Relaxed structures from a DFT study of the aqueous cleavage of the Hf-O bond of Hf(OH)3-OHf(OH)3 (a cluster model of HfO2) by HF2⁻; 1 further explicit water

They can include metastable forms and fragments. Learned potentials proposed many of the starting structures.

The reactants' complex (2 F, 9 H, 2 Hf and 8 O atoms, charge -1, singlet), relaxed in B3LYP-D4 in a continuum of water:
21
pbc="F F F"
O -1.874 -0.136 -1.596
Hf -0.997 1.346 -0.158
O -0.097 3.125 0.082
O -2.876 1.955 0.138
O -0.521 0.239 1.391
Hf 0.77 -1.247 1.706
O 0.635 -2.076 3.529
O 2.589 -0.487 1.498
O 0.435 -2.569 0.265
F 2.89 1.066 -0.595
F -0.036 -1.653 -2.199
O 0.659 0.753 -1.452
H -2.718 -0.551 -1.36
H 0.854 3.287 0.014
H -3.716 1.917 -0.336
H -0.085 -2.649 3.826
H 2.776 0.107 0.72
H 0.28 -2.289 -0.672
H -1.213 -0.87 -1.896
H 0.594 -0.171 -1.816
H 1.651 0.902 -1.088

The products' complex (2 F, 9 H, 2 Hf and 8 O atoms, charge -1, singlet), relaxed in B3LYP-D4 in a continuum of water:
21
pbc="F F F"
O 1.937 -1.018 0.069
Hf 0.87 -0.421 1.712
O 1.84 0.575 3.189
O 0.879 -2.219 2.621
O -1.093 -0.147 1.6
Hf -1.315 0.226 -2.312
O -2.583 0.107 -0.705
O 0.233 -0.986 -2.104
O -0.506 1.91 -1.386
F -2.502 -1.085 -3.304
F -1.298 1.285 -4.025
O 0.995 1.609 0.67
H 2.338 -1.899 0.087
H 2.155 0.092 3.966
H 0.14 -2.823 2.769
H -3.28 -0.565 -0.709
H 0.86 -0.986 -1.34
H 1.883 1.918 0.432
H 0.404 1.754 -0.156
H -0.312 2.731 -1.859
H -1.643 -0.057 0.785

An intermediate (2 F, 9 H, 2 Hf and 8 O atoms, charge -1, singlet), relaxed in B3LYP-D4 in a continuum of water:
21
pbc="F F F"
O -1.516 -1.477 1.17
Hf -0.246 0.029 1.803
O -1.605 1.08 2.867
O 1.138 0.042 3.303
O -0.044 1.192 0.245
Hf -0.049 1.016 -1.789
O 1.459 -0.444 -1.582
O -1.6 -0.694 -1.391
O 1.194 2.544 -2.287
F -1.679 2.208 -2.025
F -0.351 0.302 -3.682
O 1.279 -1.374 0.784
H -2.411 -1.512 1.538
H -1.786 1.006 3.814
H 2.042 -0.292 3.233
H 1.668 -1.059 -2.298
H -1.631 -1.079 -0.465
H 2.156 2.464 -2.228
H 1.419 -1.072 -0.191
H -1.593 -1.442 -2.007
H 2.157 -1.438 1.187

An intermediate (2 F, 9 H, 2 Hf and 8 O atoms, charge -1, singlet), relaxed in B3LYP-D4 in a continuum of water:
21
pbc="F F F"
O -1.951 0.811 0.77
Hf -0.609 -0.428 1.739
O 1.236 0.317 1.961
O -0.898 -2.438 1.94
O -0.073 -1.003 -0.32
Hf 0.853 0.062 -1.952
O 2.14 -1.396 -2.495
O 2.138 0.9 -0.573
O -0.744 1.626 -1.376
F 1.333 1.447 -3.332
F -0.619 -0.635 -3.171
O -1.232 0.019 3.599
H -2.467 1.444 1.291
H 1.675 0.556 1.106
H -1.214 -2.785 2.786
H 1.949 -2.073 -3.158
H 2.494 1.797 -0.636
H -0.433 2.538 -1.266
H -1.958 -0.252 4.174
H -0.358 -1.9 -0.55
H -1.263 1.392 -0.536

An intermediate (2 F, 9 H, 2 Hf and 8 O atoms, charge -1, singlet), relaxed in B3LYP-D4 in a continuum of water:
21
pbc="F F F"
O -1.622 -2.109 1.031
Hf -1.602 -0.867 -0.558
O -3.08 0.449 -1.018
O -2.174 -2.271 -1.89
O 0.227 -0.428 -1.242
Hf 1.843 0.547 -0.712
O 2.015 -0.528 1.287
O 1.161 2.052 0.489
O 2.201 1.689 -2.336
F 3.613 -0.373 -0.949
F 0.068 -0.829 2.801
O -1.152 0.697 1.145
H -1.055 -1.859 1.792
H -3.288 1.215 -0.466
H -2.423 -2.147 -2.816
H 1.226 -0.67 1.933
H 1.104 2.959 0.154
H 1.545 2.256 -2.767
H 2.573 -1.319 1.335
H -0.455 1.354 0.894
H -0.725 0.182 1.893
